Relaxed surfaces of BaLa3S4 (P63/mmc)

Miller indices refer to the conventional cell with roughly a = 4.2 Å, c = 28.0 Å. A slab's termination, or an adsorbate's site, needn't be the most stable one. Unless it was free, the lattice is the bulk crystal's, which may come from another functional.

A (0001) slab (4 Ba, 12 La and 16 S atoms), relaxed in RPBE:
32
Lattice="4.2502 0 0 0 7.3616 0 0 0 44.1584" pbc="T T F"
Ba 2.125 1.355 8.104
S 0 0.047 9.903
S 2.125 3.626 10.016
La 2.125 6.115 11.56
La 0 2.466 11.657
S 2.125 1.195 13.29
S 0 4.921 13.278
La 2.125 3.67 14.989
La 0 7.351 14.999
S 0 2.445 16.679
S 2.125 6.125 16.682
La 2.125 1.22 18.331
La 0 4.895 18.329
S 2.125 3.67 20.042
S 0 7.351 20.039
Ba 0 2.442 22.079
Ba 2.125 6.123 22.079
S 2.125 3.67 24.119
S 0 7.351 24.117
La 2.125 1.214 25.829
La 0 4.9 25.827
S 0 2.444 27.476
S 2.125 6.126 27.479
La 2.125 3.671 29.159
La 0 7.351 29.169
S 2.125 1.24 30.88
S 0 4.876 30.868
La 2.125 6.146 32.501
La 0 2.434 32.598
S 0 7.307 34.142
S 2.125 3.728 34.255
Ba 0 5.035 36.055

A (0001) slab with O added as an adsorbate (8 Ba, 24 La, 1 O and 32 S atoms), relaxed in RPBE with the first 34 atoms held:
65
Lattice="4.2502 7.3616 0 -4.2502 7.3616 0 0 0 44.1584" pbc="T T F"
Ba -2.125 8.716 6.854
Ba 2.125 8.716 6.854
S 0 0.047 8.653
S 0 7.409 8.653
S -2.125 10.988 8.766
S 2.125 10.988 8.766
La -2.125 6.115 10.31
La 2.125 6.115 10.31
La 0 2.466 10.407
La 0 9.827 10.407
S 0 4.921 12.028
S -2.125 8.556 12.04
S 2.125 8.556 12.04
S 0 12.283 12.028
La 0 7.351 13.749
La -2.125 11.032 13.739
La 2.125 11.032 13.739
La 0 14.713 13.749
S 0 2.445 15.429
S -2.125 6.125 15.432
S 2.125 6.125 15.432
S 0 9.806 15.429
La 0 4.895 17.079
La -2.125 8.581 17.081
La 2.125 8.581 17.081
La 0 12.256 17.079
S 0 7.351 18.789
S -2.125 11.032 18.792
S 2.125 11.032 18.792
S 0 14.712 18.789
Ba 0 2.442 20.829
Ba -2.125 6.123 20.829
Ba 2.125 6.123 20.829
Ba 0 9.803 20.829
S 0 7.348 22.863
S -2.125 11.029 22.863
S 2.125 11.029 22.865
S 0 14.709 22.863
La 0.001 4.894 24.583
La -2.125 8.575 24.585
La 2.125 8.573 24.585
La -0.002 12.256 24.583
S 0 2.44 26.22
S -2.125 6.122 26.221
S 2.125 6.121 26.223
S 0 9.801 26.22
La -0.001 7.349 27.896
La -2.125 11.026 27.888
La 2.125 11.028 27.887
La 0 14.711 27.896
S -0.003 4.869 29.62
S -2.125 8.595 29.643
S 2.125 8.605 29.629
S 0.003 12.23 29.62
La -2.125 6.125 31.302
La 2.125 6.148 31.26
La -0.013 2.425 31.376
La 0.012 9.786 31.376
S 2.125 3.729 32.907
S 0.001 7.306 32.851
S -0.002 14.667 32.851
S -2.126 3.699 32.954
Ba 0.17 5.072 35.064
Ba -0.17 12.435 35.063
O 2.125 5.227 36.148
